Relaxed structures: Pmmn Ag3Sn(001) on Ccce AuSn4(001)

4 cells of Ag3Sn(001) on 3 of AuSn4(001), with [2-10] along [310]; the film is strained by +2.9% and −2.0% in the plane and −0.2% along its normal. The learned potential PET-MAD placed the film on the substrate, for up to three pairs of terminations. DFT then relaxed up to 6 Å on each side of the interface, with the rest of the substrate held and the rest of the film rigid, and the same atoms of each slab alone.

The interface (72 Ag, 12 Au and 72 Sn atoms), relaxed in r2SCAN+rVV10:
156
Lattice="9.7989 5.9015 0 -9.7989 5.9015 0 0 0 40.96" pbc="T T F"
Sn -1.249 1.385 6.808
Sn -2.001 4.513 6.817
Sn 4.531 4.513 6.817
Sn -4.515 7.287 6.808
Sn 2.018 7.287 6.808
Sn 1.265 10.415 6.817
Au -6.528 5.909 8.03
Au 0.005 5.909 8.03
Au 6.537 5.909 8.03
Sn 1.023 1.556 8.724
Sn -4.283 4.354 8.723
Sn 2.25 4.354 8.723
Sn -2.243 7.458 8.724
Sn 4.289 7.458 8.724
Sn -1.017 10.255 8.723
Sn -2.091 1.577 9.992
Sn -1.173 4.329 9.984
Sn 5.359 4.329 9.984
Sn -5.357 7.479 9.992
Sn 1.175 7.479 9.992
Sn 2.093 10.23 9.984
Au 0 0.001 11.008
Au -3.266 5.902 11.008
Au 3.266 5.902 11.008
Sn 2.198 1.545 12.075
Sn -5.464 4.356 12.075
Sn 1.068 4.356 12.075
Sn -1.068 7.447 12.075
Sn 5.464 7.447 12.075
Sn -2.198 10.258 12.075
Sn -1.068 1.545 13.172
Sn -2.198 4.356 13.172
Sn 4.335 4.356 13.172
Sn -4.335 7.447 13.172
Sn 2.198 7.447 13.172
Sn 1.068 10.258 13.172
Au -6.563 5.916 14.328
Au 0.001 5.9 14.276
Au 6.569 5.884 14.287
Sn -2.121 7.565 15.105
Sn -4.421 4.324 15.159
Sn 2.126 4.311 15.248
Sn 4.419 7.474 15.21
Sn 1.085 1.53 15.29
Sn -1.058 10.251 15.254
Sn 5.338 4.244 16.37
Sn 1.201 7.629 16.37
Sn -2.198 1.573 16.522
Sn -0.963 4.309 16.537
Sn -7.417 4.527 16.826
Sn -5.589 7.386 16.829
Au -3.179 5.944 17.066
Au 3.279 5.933 17.263
Au -0.075 11.753 17.403
Sn -1.12 7.37 18.151
Sn -2.266 10.248 18.356
Sn -4.848 4.337 18.482
Sn 5.407 7.237 18.527
Sn 1.692 1.698 18.64
Sn 1.153 4.784 18.635
Sn -1.356 2.846 20.132
Sn 4.062 2.81 20.258
Ag 3.632 5.676 20.26
Ag 8.804 5.917 20.303
Ag -1.187 5.689 20.45
Ag -6.142 5.838 20.504
Sn 3.414 8.684 20.533
Sn -1.073 8.725 20.731
Ag 6.291 4.373 21.144
Ag -3.696 4.303 21.233
Ag 1.235 7.095 21.275
Ag -3.55 7.216 21.267
Ag 6.132 7.248 21.263
Ag 1.231 10.262 21.292
Ag 1.296 1.364 21.371
Ag 1.285 4.208 21.364
Ag -1.191 1.381 22.844
Ag 3.776 4.287 22.838
Ag -1.217 4.225 22.893
Ag -6.033 7.298 22.944
Ag -6.078 4.285 22.983
Ag 3.721 7.192 22.953
Ag -1.19 10.296 23.034
Ag -1.177 7.153 23.051
Ag -3.631 2.811 23.765
Ag 1.273 2.81 23.834
Sn 1.284 5.734 23.848
Sn -8.502 5.768 23.844
Sn -3.645 5.757 23.835
Sn 6.164 5.774 23.813
Ag -3.612 8.748 23.757
Ag 1.269 8.698 23.793
Sn -1.176 2.812 25.533
Sn 3.723 2.812 25.533
Sn -1.176 8.714 25.533
Sn 3.723 8.714 25.533
Ag -6.076 5.763 25.562
Ag -1.177 5.763 25.562
Ag 3.723 5.763 25.562
Ag 8.622 5.763 25.562
Ag 1.273 1.338 26.411
Ag -3.627 4.286 26.411
Ag 1.273 4.286 26.411
Ag 6.172 4.286 26.411
Ag -3.627 7.24 26.411
Ag 1.273 7.24 26.411
Ag 6.172 7.24 26.411
Ag 1.273 10.188 26.411
Ag -1.177 1.335 28.09
Ag -6.076 4.289 28.09
Ag -1.177 4.289 28.09
Ag 3.723 4.289 28.09
Ag -6.076 7.237 28.09
Ag -1.177 7.237 28.09
Ag 3.723 7.237 28.09
Ag -1.177 10.19 28.09
Ag -3.627 2.812 28.938
Ag 1.273 2.812 28.938
Ag -3.627 8.714 28.938
Ag 1.273 8.714 28.938
Sn -8.526 5.763 28.967
Sn -3.626 5.763 28.967
Sn 1.273 5.763 28.967
Sn 6.173 5.763 28.967
Sn -1.177 2.812 30.672
Sn 3.723 2.812 30.672
Ag -6.079 5.763 30.734
Ag -1.18 5.763 30.734
Ag 3.72 5.763 30.734
Ag 8.619 5.763 30.734
Sn -1.177 8.713 30.672
Sn 3.723 8.713 30.672
Ag 1.272 1.31 31.54
Ag -3.627 4.313 31.539
Ag 1.273 4.313 31.539
Ag 6.172 4.313 31.539
Ag -3.627 7.211 31.54
Ag 1.272 7.211 31.54
Ag 6.172 7.211 31.54
Ag 1.273 10.214 31.539
Ag -1.17 1.312 33.286
Ag -6.075 4.311 33.282
Ag -1.175 4.311 33.282
Ag 3.724 4.312 33.282
Ag -6.07 7.214 33.286
Ag -1.17 7.214 33.286
Ag 3.729 7.214 33.286
Ag -1.175 10.213 33.282
Ag -3.623 2.813 33.944
Ag 1.276 2.813 33.944
Ag -3.623 8.714 33.944
Ag 1.276 8.714 33.944
Sn -8.523 5.765 34.168
Sn -3.623 5.765 34.168
Sn 1.276 5.765 34.168
Sn 6.176 5.765 34.168

The strained slab of Pmmn Ag3Sn(001) alone (72 Ag and 24 Sn atoms), relaxed in r2SCAN+rVV10:
96
Lattice="9.7989 5.9015 0 -9.7989 5.9015 0 0 0 26.88" pbc="T T F"
Sn -1.171 2.806 6.524
Sn 3.726 2.806 6.523
Sn -1.174 8.71 6.523
Sn 3.729 8.708 6.524
Ag -6.072 5.755 6.741
Ag -1.17 5.756 6.742
Ag 3.727 5.755 6.743
Ag 8.622 5.756 6.742
Ag 1.276 1.353 7.396
Ag -3.617 4.256 7.394
Ag 1.28 4.255 7.391
Ag 6.179 4.258 7.394
Ag -3.62 7.255 7.391
Ag 1.277 7.256 7.393
Ag 6.175 7.255 7.394
Ag 1.28 10.158 7.396
Ag -1.179 1.359 9.152
Ag -6.07 4.254 9.152
Ag -1.173 4.254 9.152
Ag 3.724 4.254 9.153
Ag -6.076 7.259 9.151
Ag -1.176 7.259 9.152
Ag 3.724 7.258 9.152
Ag -1.172 10.155 9.153
Ag -3.627 2.804 9.949
Ag 1.27 2.805 9.947
Ag -3.627 8.705 9.944
Ag 1.273 8.703 9.947
Sn -8.522 5.755 10.011
Sn -3.623 5.756 10.01
Sn 1.276 5.756 10.009
Sn 6.176 5.754 10.011
Sn -1.177 2.806 11.722
Sn 3.723 2.806 11.722
Sn -1.177 8.707 11.722
Sn 3.723 8.707 11.722
Ag -6.077 5.757 11.751
Ag -1.177 5.757 11.751
Ag 3.722 5.757 11.751
Ag 8.622 5.757 11.751
Ag 1.273 1.332 12.599
Ag -3.627 4.28 12.599
Ag 1.273 4.28 12.599
Ag 6.172 4.28 12.599
Ag -3.627 7.233 12.599
Ag 1.273 7.233 12.599
Ag 6.172 7.233 12.599
Ag 1.273 10.181 12.599
Ag -1.177 1.329 14.278
Ag -6.077 4.283 14.278
Ag -1.177 4.283 14.278
Ag 3.722 4.283 14.278
Ag -6.076 7.231 14.278
Ag -1.177 7.231 14.278
Ag 3.722 7.231 14.278
Ag -1.177 10.184 14.278
Ag -3.627 2.806 15.127
Ag 1.273 2.806 15.127
Ag -3.627 8.707 15.127
Ag 1.273 8.707 15.127
Sn -8.526 5.756 15.156
Sn -3.627 5.756 15.156
Sn 1.273 5.756 15.156
Sn 6.172 5.756 15.156
Sn -1.177 2.806 16.861
Sn 3.722 2.806 16.861
Ag -6.079 5.756 16.923
Ag -1.18 5.756 16.923
Ag 3.72 5.756 16.923
Ag 8.619 5.756 16.923
Sn -1.177 8.707 16.861
Sn 3.722 8.707 16.861
Ag 1.272 1.303 17.728
Ag -3.627 4.307 17.727
Ag 1.272 4.307 17.727
Ag 6.172 4.307 17.727
Ag -3.628 7.205 17.728
Ag 1.272 7.205 17.728
Ag 6.171 7.205 17.728
Ag 1.272 10.208 17.727
Ag -1.171 1.306 19.474
Ag -6.075 4.305 19.471
Ag -1.175 4.305 19.471
Ag 3.724 4.305 19.471
Ag -6.07 7.207 19.474
Ag -1.17 7.207 19.474
Ag 3.729 7.207 19.474
Ag -1.175 10.207 19.471
Ag -3.623 2.807 20.133
Ag 1.276 2.807 20.133
Ag -3.623 8.708 20.133
Ag 1.276 8.708 20.133
Sn -8.523 5.758 20.357
Sn -3.623 5.758 20.357
Sn 1.276 5.758 20.357
Sn 6.175 5.758 20.357
